Relaxed surfaces of SrCaAg2 (Pmma)

Miller indices refer to the conventional cell with roughly a = 4.8 Å, b = 4.2 Å, c = 11.7 Å. A slab's termination, or an adsorbate's site, needn't be the most stable one. Unless it was free, the lattice is the bulk crystal's, which may come from another functional.

A (001) slab (4 Ag, 2 Ca and 2 Sr atoms), relaxed in RPBE with the first 4 atoms held:
8
Lattice="4.3424 0 0 0 4.8529 0 0 0 24.717" pbc="T T F"
Ca 2.171 1.213 6.561
Ag 0 3.64 7.168
Ag 0 1.213 8.856
Ca 2.171 3.64 9.605
Sr 0 1.213 12.236
Ag 2.171 3.64 13.118
Ag 2.171 1.213 14.848
Sr 0 3.64 15.743

A (001) slab with O added as an adsorbate (8 Ag, 4 Ca, 1 O and 4 Sr atoms), relaxed in RPBE with the first 8 atoms held:
17
Lattice="4.3424 4.8529 0 -4.3424 4.8529 0 0 0 24.717" pbc="T T F"
Sr 0 3.64 6.478
Sr 0 8.493 6.478
Ag -2.171 6.066 7.385
Ag 2.171 6.066 7.385
Ag -2.171 3.64 9.113
Ag 2.171 3.64 9.113
Sr 0 1.213 9.988
Sr 0 6.066 9.988
Ca 2.142 3.64 12.51
Ca -2.207 3.64 12.883
Ag -0.044 1.208 13.346
Ag -0.044 6.072 13.346
O -2.214 3.64 15.124
Ag 0.528 3.64 15.082
Ag -0.637 8.493 15.113
Ca -2.223 5.691 15.696
Ca 2.12 6.441 15.696

A (001) slab with O added as an adsorbate (8 Ag, 4 Ca, 1 O and 4 Sr atoms), relaxed in RPBE with the first 8 atoms held:
17
Lattice="4.3424 4.8529 0 -4.3424 4.8529 0 0 0 24.717" pbc="T T F"
Sr 0 3.64 6.478
Sr 0 8.493 6.478
Ag -2.171 6.066 7.385
Ag 2.171 6.066 7.385
Ag -2.171 3.64 9.113
Ag 2.171 3.64 9.113
Sr 0 1.213 9.988
Sr 0 6.066 9.988
Ca -2.185 3.66 12.65
Ca 2.185 3.66 12.65
Ag 0 1.273 13.268
Ag 0 6.153 13.435
Ag 0 3.779 14.981
Ag 0 8.402 15.121
Ca -2.49 6.044 15.959
Ca 2.49 6.044 15.959
O 0 0.527 16.652

A (001) slab (8 Ag, 4 Ca and 4 Sr atoms), relaxed in RPBE with the first 8 atoms held:
16
Lattice="4.3424 4.8529 0 -4.3424 4.8529 0 0 0 24.717" pbc="T T F"
Sr 0 3.64 6.478
Sr 0 8.493 6.478
Ag -2.171 6.066 7.385
Ag 2.171 6.066 7.385
Ag -2.171 3.64 9.113
Ag 2.171 3.64 9.113
Sr 0 1.213 9.988
Sr 0 6.066 9.988
Ca -2.163 3.64 12.616
Ca 2.18 3.64 12.617
Ag 0.01 1.213 13.366
Ag 0.01 6.066 13.366
Ag 0.007 3.64 15.05
Ag 0.006 8.493 15.052
Ca -2.163 6.064 15.657
Ca 2.18 6.068 15.657

A (001) slab with O2H added as an adsorbate (8 Ag, 4 Ca, 1 H, 2 O and 4 Sr atoms), relaxed in RPBE with the first 8 atoms held:
19
Lattice="4.3424 4.8529 0 -4.3424 4.8529 0 0 0 24.717" pbc="T T F"
Sr 0 3.64 6.478
Sr 0 8.493 6.478
Ag -2.171 6.066 7.385
Ag 2.171 6.066 7.385
Ag -2.171 3.64 9.113
Ag 2.171 3.64 9.113
Sr 0 1.213 9.988
Sr 0 6.066 9.988
Ca 2.176 3.608 12.637
Ca -2.183 3.684 12.636
Ag 0.065 6.113 13.335
Ag -0.038 1.281 13.381
Ag -0.004 3.826 14.907
Ag -0.017 8.316 14.946
Ca 2.492 6.144 16.364
O 4.119 4.799 16.633
Ca -2.992 6.2 16.577
O -0.332 2.524 17.582
H -0.339 3.477 17.758

A (001) slab with O2H added as an adsorbate (8 Ag, 4 Ca, 1 H, 2 O and 4 Sr atoms), relaxed in RPBE with the first 8 atoms held:
19
Lattice="4.3424 4.8529 0 -4.3424 4.8529 0 0 0 24.717" pbc="T T F"
Ca -2.171 6.066 6.561
Ca 2.171 6.066 6.561
Ag 0 3.64 7.168
Ag 0 8.493 7.168
Ag 0 1.213 8.856
Ag 0 6.066 8.856
Ca -2.171 3.64 9.605
Ca 2.171 3.64 9.605
Sr 0.001 1.215 12.226
Sr 0.003 6.069 12.234
Ag -2.164 3.648 13.121
Ag 2.172 3.638 13.085
Ag 2.188 5.977 14.742
Ag -2.2 6.168 14.767
Sr 0.172 8.471 15.894
Sr -0.16 3.626 15.986
O -2.187 3.569 17.279
H -1.888 5.52 17.358
O -1.503 4.772 17.888

A (001) slab (4 Ag, 2 Ca and 2 Sr atoms), relaxed in r2SCAN with the first 5 atoms held:
8
Lattice="4.2698 0 0 0 4.6985 0 0 0 24.5101" pbc="T T F"
Ca 2.135 1.175 6.519
Ag 0 3.524 7.192
Ag 0 1.175 8.78
Ca 2.135 3.524 9.521
Sr 0 1.175 12.081
Ag 2.135 3.524 12.988
Ag 2.135 1.175 14.608
Sr 0 3.524 15.569

A (001) slab with CO2H added as an adsorbate (8 Ag, 1 C, 4 Ca, 1 H, 2 O and 4 Sr atoms), relaxed in r2SCAN with the first 10 atoms held:
20
Lattice="4.2698 4.6985 0 -4.2698 4.6985 0 0 0 24.5101" pbc="T T F"
Ca -2.135 5.873 6.519
Ca 2.135 5.873 6.519
Ag 0 3.524 7.192
Ag 0 8.222 7.192
Ag 0 1.175 8.78
Ag 0 5.873 8.78
Ca -2.135 3.524 9.521
Ca 2.135 3.524 9.521
Sr 0 1.175 12.081
Sr 0 5.873 12.081
Ag -2.133 3.523 12.956
Ag 2.131 3.523 12.983
Ag 2.134 5.829 14.535
Ag -2.135 5.916 14.535
Sr -0.123 3.524 15.668
Sr 0.117 8.222 15.697
C -2.178 3.533 17.445
O 1.03 8.229 18.074
O -1.011 3.536 18.201
H -1.231 3.538 19.152

A (001) slab with CO2H added as an adsorbate (8 Ag, 1 C, 4 Ca, 1 H, 2 O and 4 Sr atoms), relaxed in r2SCAN with the first 10 atoms held:
20
Lattice="4.2698 4.6985 0 -4.2698 4.6985 0 0 0 24.5101" pbc="T T F"
Ca -2.135 5.873 6.519
Ca 2.135 5.873 6.519
Ag 0 3.524 7.192
Ag 0 8.222 7.192
Ag 0 1.175 8.78
Ag 0 5.873 8.78
Ca -2.135 3.524 9.521
Ca 2.135 3.524 9.521
Sr 0 1.175 12.081
Sr 0 5.873 12.081
Ag 2.138 3.49 13.047
Ag -2.123 3.553 13.014
Ag 2.204 5.918 14.471
Ag -2.253 5.813 14.669
Sr 0.094 3.624 15.818
Sr -0.085 8.04 15.767
C 1.938 5.687 16.85
O 2.272 4.5 17.166
O -1.442 1.953 17.435
H -0.847 1.446 18.021

A (001) slab with CO2H added as an adsorbate (8 Ag, 1 C, 4 Ca, 1 H, 2 O and 4 Sr atoms), relaxed in r2SCAN with the first 10 atoms held:
20
Lattice="4.2698 4.6985 0 -4.2698 4.6985 0 0 0 24.5101" pbc="T T F"
Ca -2.135 5.873 6.519
Ca 2.135 5.873 6.519
Ag 0 3.524 7.192
Ag 0 8.222 7.192
Ag 0 1.175 8.78
Ag 0 5.873 8.78
Ca -2.135 3.524 9.521
Ca 2.135 3.524 9.521
Sr 0 1.175 12.081
Sr 0 5.873 12.081
Ag -2.137 3.523 12.987
Ag 2.132 3.523 12.967
Ag 2.137 5.819 14.522
Ag -2.129 5.925 14.522
Sr -0.127 3.52 15.724
Sr 0.126 8.222 15.659
O -2.439 3.506 17.35
O -0.381 3.467 18.196
C -1.621 3.472 18.323
H -2.05 3.445 19.341

A (001) slab (8 Ag, 4 Ca and 4 Sr atoms), relaxed in HSE06+D4 with the first 10 atoms held:
16
Lattice="4.2698 4.6985 0 -4.2698 4.6985 0 0 0 24.5101" pbc="T T F"
Ca -2.135 5.873 6.519
Ca 2.135 5.873 6.519
Ag 0 3.524 7.192
Ag 0 8.222 7.192
Ag 0 1.175 8.78
Ag 0 5.873 8.78
Ca -2.135 3.524 9.521
Ca 2.135 3.524 9.521
Sr 0 1.175 12.081
Sr 0 5.873 12.081
Ag -2.135 3.524 12.977
Ag 2.135 3.524 12.977
Ag -2.135 5.873 14.611
Ag 2.135 5.873 14.611
Sr 0 3.524 15.584
Sr 0 8.222 15.584

A (001) slab with CO2H added as an adsorbate (8 Ag, 1 C, 4 Ca, 1 H, 2 O and 4 Sr atoms), relaxed in RPBE with the first 8 atoms held:
20
Lattice="4.3424 4.8529 0 -4.3424 4.8529 0 0 0 24.717" pbc="T T F"
Ca -2.171 6.066 6.561
Ca 2.171 6.066 6.561
Ag 0 3.64 7.168
Ag 0 8.493 7.168
Ag 0 1.213 8.856
Ag 0 6.066 8.856
Ca -2.171 3.64 9.605
Ca 2.171 3.64 9.605
Sr 0.002 1.21 12.234
Sr 0.002 6.07 12.234
Ag -2.165 3.64 13.109
Ag 2.167 3.64 13.121
Ag 2.174 5.999 14.776
Ag -2.168 6.134 14.776
Sr -0.139 3.64 15.872
Sr 0.148 8.493 15.912
C -2.2 3.64 17.742
O 1.043 8.493 18.33
O -1.047 3.64 18.548
H -1.305 3.64 19.501

A (001) slab with CO2H added as an adsorbate (8 Ag, 1 C, 4 Ca, 1 H, 2 O and 4 Sr atoms), relaxed in RPBE with the first 8 atoms held:
20
Lattice="4.3424 4.8529 0 -4.3424 4.8529 0 0 0 24.717" pbc="T T F"
Ca -2.171 6.066 6.561
Ca 2.171 6.066 6.561
Ag 0 3.64 7.168
Ag 0 8.493 7.168
Ag 0 1.213 8.856
Ag 0 6.066 8.856
Ca -2.171 3.64 9.605
Ca 2.171 3.64 9.605
Sr 0.001 1.209 12.232
Sr 0.001 6.066 12.233
Ag -2.168 3.636 13.106
Ag 2.17 3.637 13.137
Ag -2.17 5.988 14.755
Ag 2.177 6.138 14.759
Sr 0.14 3.638 15.869
Sr -0.144 8.486 15.934
O 1.915 3.62 17.573
C 2.953 3.565 18.298
O 2.645 3.51 19.639
H -0.842 8.322 20.1

A (001) slab with CO2H added as an adsorbate (8 Ag, 1 C, 4 Ca, 1 H, 2 O and 4 Sr atoms), relaxed in RPBE with the first 8 atoms held:
20
Lattice="4.3424 4.8529 0 -4.3424 4.8529 0 0 0 24.717" pbc="T T F"
Sr 0 3.64 6.478
Sr 0 8.493 6.478
Ag -2.171 6.066 7.385
Ag 2.171 6.066 7.385
Ag -2.171 3.64 9.113
Ag 2.171 3.64 9.113
Sr 0 1.213 9.988
Sr 0 6.066 9.988
Ca -2.172 3.642 12.628
Ca 2.17 3.637 12.628
Ag -0.006 1.213 13.383
Ag -0.005 6.066 13.388
Ag 0.001 3.581 14.965
Ag 0.001 8.551 14.965
Ca -2.061 6.066 15.879
Ca 2.042 6.066 15.879
O -0.858 6.066 17.822
C 0.41 6.066 17.902
O 0.901 6.066 19.176
H 0.135 6.066 19.802

A (001) slab with CO2H added as an adsorbate (8 Ag, 1 C, 4 Ca, 1 H, 2 O and 4 Sr atoms), relaxed in RPBE with the first 8 atoms held:
20
Lattice="4.3424 4.8529 0 -4.3424 4.8529 0 0 0 24.717" pbc="T T F"
Ca -2.171 6.066 6.561
Ca 2.171 6.066 6.561
Ag 0 3.64 7.168
Ag 0 8.493 7.168
Ag 0 1.213 8.856
Ag 0 6.066 8.856
Ca -2.171 3.64 9.605
Ca 2.171 3.64 9.605
Sr -0.003 1.209 12.227
Sr -0.003 6.062 12.227
Ag -2.174 3.635 13.142
Ag 2.168 3.634 13.11
Ag 2.168 6.024 14.756
Ag -2.174 6.096 14.759
Sr -0.062 3.632 15.89
Sr 0.055 8.485 15.89
O -1.035 3.6 18.108
O 1.041 8.454 18.1
C -2.17 3.588 18.675
H -2.174 3.561 19.787

A (001) slab with H added as an adsorbate (8 Ag, 4 Ca, 1 H and 4 Sr atoms), relaxed in RPBE with the first 8 atoms held:
17
Lattice="4.3424 4.8529 0 -4.3424 4.8529 0 0 0 24.717" pbc="T T F"
Ca -2.171 6.066 6.561
Ca 2.171 6.066 6.561
Ag 0 3.64 7.168
Ag 0 8.493 7.168
Ag 0 1.213 8.856
Ag 0 6.066 8.856
Ca -2.171 3.64 9.605
Ca 2.171 3.64 9.605
Sr 0 1.213 12.248
Sr 0 6.066 12.248
Ag -2.171 3.64 13.095
Ag 2.171 3.64 13.114
Ag 2.171 5.976 14.791
Ag -2.171 6.157 14.791
Sr -0.205 3.64 15.889
Sr 0.205 8.493 15.889
H -2.171 3.64 17.238

A (001) slab with H added as an adsorbate (8 Ag, 4 Ca, 1 H and 4 Sr atoms), relaxed in RPBE with the first 8 atoms held:
17
Lattice="4.3424 4.8529 0 -4.3424 4.8529 0 0 0 24.717" pbc="T T F"
Ca -2.171 6.066 6.561
Ca 2.171 6.066 6.561
Ag 0 3.64 7.168
Ag 0 8.493 7.168
Ag 0 1.213 8.856
Ag 0 6.066 8.856
Ca -2.171 3.64 9.605
Ca 2.171 3.64 9.605
Sr -0.008 1.213 12.242
Sr 0.008 6.066 12.242
Ag -2.171 3.636 13.059
Ag 2.171 3.707 13.205
Ag -2.171 6.09 14.811
Ag 2.171 6.052 14.978
Sr -0.112 3.588 15.748
Sr 0.112 8.441 15.748
H -2.171 2.441 16.606

A (001) slab with H added as an adsorbate (8 Ag, 4 Ca, 1 H and 4 Sr atoms), relaxed in RPBE with the first 8 atoms held:
17
Lattice="4.3424 4.8529 0 -4.3424 4.8529 0 0 0 24.717" pbc="T T F"
Ca -2.171 6.066 6.561
Ca 2.171 6.066 6.561
Ag 0 3.64 7.168
Ag 0 8.493 7.168
Ag 0 1.213 8.856
Ag 0 6.066 8.856
Ca -2.171 3.64 9.605
Ca 2.171 3.64 9.605
Sr 0.012 1.213 12.249
Sr -0.012 6.066 12.249
Ag 2.171 3.601 13.164
Ag -2.171 3.678 13.164
Ag 2.171 6.066 14.86
Ag -2.171 6.066 14.972
Sr 0 3.64 15.777
Sr 0 8.493 15.777
H -2.171 6.066 16.79

A (001) slab with Cl added as an adsorbate (8 Ag, 4 Ca, 1 Cl and 4 Sr atoms), relaxed in RPBE with the first 8 atoms held:
17
Lattice="4.3424 4.8529 0 -4.3424 4.8529 0 0 0 24.717" pbc="T T F"
Ca -2.171 6.066 6.561
Ca 2.171 6.066 6.561
Ag 0 3.64 7.168
Ag 0 8.493 7.168
Ag 0 1.213 8.856
Ag 0 6.066 8.856
Ca -2.171 3.64 9.605
Ca 2.171 3.64 9.605
Sr 0 1.213 12.234
Sr 0 6.066 12.234
Ag -2.171 3.64 13.112
Ag 2.171 3.64 13.143
Ag -2.171 5.996 14.76
Ag 2.171 6.136 14.76
Sr 0.134 3.64 15.895
Sr -0.134 8.493 15.895
Cl 2.171 3.64 17.915

A (001) slab with Cl added as an adsorbate (8 Ag, 4 Ca, 1 Cl and 4 Sr atoms), relaxed in RPBE with the first 8 atoms held:
17
Lattice="4.3424 4.8529 0 -4.3424 4.8529 0 0 0 24.717" pbc="T T F"
Sr 0 3.64 6.478
Sr 0 8.493 6.478
Ag -2.171 6.066 7.385
Ag 2.171 6.066 7.385
Ag -2.171 3.64 9.113
Ag 2.171 3.64 9.113
Sr 0 1.213 9.988
Sr 0 6.066 9.988
Ca -2.171 3.64 12.636
Ca 2.171 3.64 12.636
Ag 0 1.213 13.37
Ag 0 6.066 13.385
Ag 0 3.725 14.973
Ag 0 8.407 14.973
Ca -2.364 6.066 15.873
Ca 2.364 6.066 15.873
Cl 0 1.213 17.756

A (001) slab with Cl added as an adsorbate (8 Ag, 4 Ca, 1 Cl and 4 Sr atoms), relaxed in RPBE with the first 8 atoms held:
17
Lattice="4.3424 4.8529 0 -4.3424 4.8529 0 0 0 24.717" pbc="T T F"
Ca -2.171 6.066 6.561
Ca 2.171 6.066 6.561
Ag 0 3.64 7.168
Ag 0 8.493 7.168
Ag 0 1.213 8.856
Ag 0 6.066 8.856
Ca -2.171 3.64 9.605
Ca 2.171 3.64 9.605
Sr 0 1.234 12.231
Sr 0 6.045 12.231
Ag -2.236 3.64 13.139
Ag 2.236 3.64 13.139
Ag -2.171 6.066 14.757
Ag 2.171 6.066 14.757
Sr 0 3.64 15.843
Sr 0 8.493 15.905
Cl 0 3.64 18.474

A (001) slab with CO added as an adsorbate (8 Ag, 1 C, 4 Ca, 1 O and 4 Sr atoms), relaxed in RPBE with the first 8 atoms held:
18
Lattice="4.3424 4.8529 0 -4.3424 4.8529 0 0 0 24.717" pbc="T T F"
Ca -2.171 6.066 6.561
Ca 2.171 6.066 6.561
Ag 0 3.64 7.168
Ag 0 8.493 7.168
Ag 0 1.213 8.856
Ag 0 6.066 8.856
Ca -2.171 3.64 9.605
Ca 2.171 3.64 9.605
Sr -0.002 1.218 12.218
Sr -0.005 6.088 12.254
Ag -2.137 3.649 13.103
Ag 2.17 3.648 13.139
Ag -2.21 6.07 14.813
Ag 2.186 6.078 14.809
Sr 0 3.642 15.825
Sr 0.061 8.567 15.76
C 0.935 1.057 17
O 0.97 2.056 17.689

A (001) slab with CO added as an adsorbate (8 Ag, 1 C, 4 Ca, 1 O and 4 Sr atoms), relaxed in RPBE with the first 8 atoms held:
18
Lattice="4.3424 4.8529 0 -4.3424 4.8529 0 0 0 24.717" pbc="T T F"
Sr 0 3.64 6.478
Sr 0 8.493 6.478
Ag -2.171 6.066 7.385
Ag 2.171 6.066 7.385
Ag -2.171 3.64 9.113
Ag 2.171 3.64 9.113
Sr 0 1.213 9.988
Sr 0 6.066 9.988
Ca 2.17 3.643 12.617
Ca -2.176 3.653 12.639
Ag -0.008 1.209 13.38
Ag 0.009 6.063 13.375
Ag -0.028 3.637 15.016
Ag 0.016 8.489 15.023
Ca -2.165 6.195 15.738
Ca 2.169 6.015 15.763
C 2.25 3.477 17.016
O 2.244 4.491 17.67

A (001) slab with CO added as an adsorbate (8 Ag, 1 C, 4 Ca, 1 O and 4 Sr atoms), relaxed in RPBE with the first 8 atoms held:
18
Lattice="4.3424 4.8529 0 -4.3424 4.8529 0 0 0 24.717" pbc="T T F"
Ca -2.171 6.066 6.561
Ca 2.171 6.066 6.561
Ag 0 3.64 7.168
Ag 0 8.493 7.168
Ag 0 1.213 8.856
Ag 0 6.066 8.856
Ca -2.171 3.64 9.605
Ca 2.171 3.64 9.605
Sr 0 1.21 12.212
Sr 0 6.081 12.25
Ag -2.16 3.643 13.114
Ag 2.16 3.643 13.114
Ag -2.222 6.071 14.818
Ag 2.222 6.071 14.818
Sr 0 3.652 15.786
Sr 0 8.523 15.753
C 0 1.014 17.271
O 0 2.015 17.924

A (001) slab with CO added as an adsorbate (8 Ag, 1 C, 4 Ca, 1 O and 4 Sr atoms), relaxed in RPBE with the first 8 atoms held:
18
Lattice="4.3424 4.8529 0 -4.3424 4.8529 0 0 0 24.717" pbc="T T F"
Ca -2.171 6.066 6.561
Ca 2.171 6.066 6.561
Ag 0 3.64 7.168
Ag 0 8.493 7.168
Ag 0 1.213 8.856
Ag 0 6.066 8.856
Ca -2.171 3.64 9.605
Ca 2.171 3.64 9.605
Sr -0.001 1.212 12.232
Sr -0.001 6.07 12.232
Ag -2.174 3.642 13.125
Ag 2.18 3.641 13.115
Ag -2.162 6.046 14.825
Ag 2.183 6.091 14.825
Sr 0.079 3.643 15.768
Sr -0.04 8.494 15.755
C 1.682 3.662 18.051
O 2.188 3.67 19.099
